Relaxed structures from a DFT study of SiH3(NEt2) adsorbed on bare RuAl(110)

They can include metastable forms and reference structures, such as a clean host or a free molecule. Learned potentials proposed many of the starting structures, and made any amorphous part.

A slab (Al32C4H13NRu32Si), relaxed in vdW-DF2 with the first 32 atoms held:
83
Lattice="12.2309 0 0 -6.1155 8.6486 0 0 0 27.7344" pbc="T T F"
Al 1.528 0 5.136
Al 4.586 0 5.136
Al 7.644 0 5.136
Al 10.702 0 5.136
Ru 0 2.162 5.136
Ru 3.058 2.162 5.136
Ru 6.116 2.162 5.136
Ru 9.173 2.162 5.136
Al -1.529 4.324 5.136
Al 1.529 4.324 5.136
Al 4.586 4.324 5.136
Al 7.644 4.324 5.136
Ru -3.058 6.487 5.136
Ru 0 6.487 5.136
Ru 3.058 6.487 5.136
Ru 6.116 6.487 5.136
Ru 0 0 7.298
Ru 3.058 0 7.298
Ru 6.116 0 7.298
Ru 9.173 0 7.298
Al -1.528 2.162 7.298
Al 1.529 2.162 7.298
Al 4.586 2.162 7.298
Al 7.644 2.162 7.298
Ru -3.058 4.324 7.298
Ru 0 4.324 7.298
Ru 3.058 4.324 7.298
Ru 6.116 4.324 7.298
Al -4.586 6.487 7.298
Al -1.528 6.487 7.298
Al 1.529 6.487 7.298
Al 4.586 6.487 7.298
Al 10.708 0.011 9.424
Ru 0.001 2.164 9.433
Ru 3.059 2.163 9.435
Ru 6.116 2.163 9.437
Ru 9.172 2.164 9.431
Al -1.53 4.319 9.443
Al 1.509 4.331 9.416
Al 7.665 4.331 9.417
Ru -3.054 6.486 9.423
Ru -0.004 6.484 9.424
Al -4.593 8.637 9.428
Al -1.527 8.643 9.42
Al 1.529 8.636 9.419
Al 4.587 4.311 9.479
Ru 3.092 6.477 9.479
Ru 6.084 6.475 9.477
Ru 9.179 0.026 11.541
Ru -0.015 0.042 11.575
Al 1.544 2.107 11.582
Al 4.588 2.134 11.573
Al 7.637 2.103 11.59
Al -1.537 2.205 11.612
Ru 0.025 4.33 11.625
Ru 9.146 4.335 11.626
Al -1.527 6.442 11.613
Al -4.591 6.516 11.555
Al 1.53 6.51 11.56
Ru -3.03 8.623 11.558
Ru -0.019 8.624 11.559
Ru 3.036 4.298 11.713
Ru 6.138 4.295 11.711
Al 4.602 6.548 11.877
H 7.619 3.847 12.664
H 1.555 3.859 12.667
Si 4.582 4.438 13.545
H -6.081 8.604 13.955
N 4.606 6.241 14.1
H 2.507 6.36 14.236
H 6.699 6.169 14.334
H 3.328 7.832 14.718
H 4.607 3.646 14.82
C 3.358 6.74 14.801
C 5.855 6.629 14.85
C 6.09 8.143 14.956
H 11.418 0.01 15.508
H -5.188 8.333 15.456
H 5.828 6.188 15.853
C 3.199 6.315 16.273
H 3.258 5.231 16.384
H 2.216 6.638 16.624
H 3.947 6.769 16.924
